Relaxed structures: In0.3125Ga0.6875As/In0.625Al0.375P on In0.25Al0.75As(001)

Each layer is strained to the substrate's lattice, and an alloy is one quasirandom cell.

A superlattice of the two layers (Al7As24Ga15In26P24), relaxed in r2SCAN:
96
Lattice="8.1614 0 0 0 8.1614 0 0 0 34.4291" pbc="T T T"
In 0.041 4.092 0.848
In 0.049 8.143 0.792
In 4.039 8.152 0.847
Ga 4.038 4.101 0.862
As 6.031 4.168 2.268
As 6.14 8.073 2.334
As 2.128 4.076 2.411
As 2.028 0.006 2.478
Ga 6.11 6.106 3.739
Ga 2.056 2.054 3.829
In 6.114 2.056 3.776
Ga 2.053 6.108 3.805
As 8.135 6.105 5.145
As 4.11 6.121 5.162
As 0.082 2.049 5.267
As 4.006 2.037 5.285
Ga 4.089 4.115 6.582
Ga 8.155 4.113 6.581
Ga 4.088 8.123 6.585
Ga 8.155 8.123 6.584
As 2.04 4.181 7.91
As 2.052 8.058 7.929
As 6.108 0 7.994
As 6.122 4.081 7.974
In 2.056 2.05 9.388
Ga 6.105 2.054 9.384
Ga 2.053 6.107 9.366
Ga 6.109 6.108 9.371
As 0.012 6.131 10.698
As 8.061 2.022 10.82
As 4.069 6.038 10.765
As 4.179 2.134 10.888
In 0.005 4.118 12.322
Ga 4.087 4.127 12.302
In 4.084 8.126 12.318
In 0.004 8.114 12.371
As 2.145 4.084 13.812
As 6.023 4.199 13.775
As 2.071 0.004 13.95
As 6.099 8.045 13.917
Ga 2.091 2.082 15.265
In 6.083 2.082 15.28
Ga 2.083 6.086 15.26
Ga 6.076 6.077 15.315
As 0.015 6.09 16.59
As 0.11 2.062 16.666
As 4.062 6.023 16.722
As 3.979 2.137 16.797
In 0.034 4.1 18.246
Al 4.047 4.097 18.232
In 0.035 8.137 18.199
In 4.049 8.141 18.241
P 2.158 4.105 19.647
P 6.007 4.084 19.554
P 6.134 8.16 19.663
P 2.031 8.146 19.753
In 6.085 2.076 21.099
In 6.085 6.088 21.105
In 2.079 2.076 21.171
In 2.08 6.092 21.211
P 8.133 2.155 22.577
P 8.125 6.01 22.592
P 4.115 2.041 22.694
P 4.124 6.123 22.709
In 8.105 0.005 23.945
Al 4.122 4.079 23.947
Al 8.117 4.079 23.938
Al 4.123 0.004 23.955
P 2.037 4.081 25.105
P 2.144 0.001 25.218
P 6.12 4.08 25.296
P 6.002 0.002 25.409
In 2.075 2.077 26.64
Al 6.091 2.072 26.638
In 2.075 6.086 26.641
Al 6.09 6.09 26.639
P 8.057 2.029 27.947
P 8.058 6.133 27.952
P 4.192 2.157 28.054
P 4.191 6.006 28.06
In 4.126 0.004 29.418
Al 4.126 4.078 29.44
In 8.112 4.078 29.42
In 8.11 0.003 29.467
P 2.138 4.069 30.733
P 2.061 0.011 30.867
P 6.017 4.079 30.855
P 6.091 0.002 30.989
In 2.085 2.087 32.32
In 2.082 6.075 32.278
In 6.076 2.087 32.408
In 6.074 6.076 32.403
P 0.027 2.062 33.786
P 0.042 6.094 33.752
P 4.051 2.152 33.931
P 4.028 6.015 33.897
